Relaxed crystal structures

DyNi3As2 (C2/m), relaxed in r2SCAN:
{"group": "C2/m", "cell": {"a": 15.383, "b": 3.823, "c": 9.325, "beta": 106.35}, "sites": [["Dy", "2a", 0, 0, 0], ["Dy", "4i", 0.1553, 0, 0.7014], ["Ni", "2d", 0, 0.5, 0.5], ["Ni", "4i", 0.046, 0, 0.3432], ["Ni", "4i", 0.2157, 0, 0.3879], ["Ni", "4i", 0.3271, 0, 0.0326], ["Ni", "4i", 0.3742, 0, 0.7961], ["As", "4i", 0.2001, 0, 0.1284], ["As", "4i", 0.3586, 0, 0.5432], ["As", "4i", 0.4668, 0, 0.2184]]}

ScNi3Ge2 (C2/m), relaxed in r2SCAN:
{"group": "C2/m", "cell": {"a": 15.371, "b": 3.717, "c": 9.162, "beta": 107.43}, "sites": [["Sc", "2a", 0, 0, 0], ["Sc", "4i", 0.1572, 0, 0.7022], ["Ni", "2d", 0, 0.5, 0.5], ["Ni", "4i", 0.0434, 0, 0.3365], ["Ni", "4i", 0.2136, 0, 0.3927], ["Ni", "4i", 0.3186, 0, 0.03], ["Ni", "4i", 0.3834, 0, 0.8022], ["Ge", "4i", 0.197, 0, 0.133], ["Ge", "4i", 0.3604, 0, 0.5385], ["Ge", "4i", 0.4597, 0, 0.216]]}

YNi3Ge2 (C2/m), relaxed in r2SCAN:
{"group": "C2/m", "cell": {"a": 15.488, "b": 3.828, "c": 9.377, "beta": 106.99}, "sites": [["Y", "2a", 0, 0, 0], ["Y", "4i", 0.1569, 0, 0.7015], ["Ni", "2d", 0, 0.5, 0.5], ["Ni", "4i", 0.0475, 0, 0.3409], ["Ni", "4i", 0.2142, 0, 0.3907], ["Ni", "4i", 0.3231, 0, 0.0306], ["Ni", "4i", 0.3759, 0, 0.7971], ["Ge", "4i", 0.199, 0, 0.1301], ["Ge", "4i", 0.3594, 0, 0.544], ["Ge", "4i", 0.4668, 0, 0.2238]]}

TiNi3Si2 (C2/m), relaxed in r2SCAN:
{"group": "C2/m", "cell": {"a": 14.885, "b": 3.589, "c": 8.767, "beta": 108.99}, "sites": [["Ti", "2a", 0, 0, 0], ["Ti", "4i", 0.1504, 0, 0.6937], ["Ni", "2d", 0, 0.5, 0.5], ["Ni", "4i", 0.0396, 0, 0.3364], ["Ni", "4i", 0.2143, 0, 0.3935], ["Ni", "4i", 0.3156, 0, 0.0293], ["Ni", "4i", 0.3862, 0, 0.8088], ["Si", "4i", 0.1985, 0, 0.1347], ["Si", "4i", 0.3622, 0, 0.5416], ["Si", "4i", 0.4583, 0, 0.2107]]}
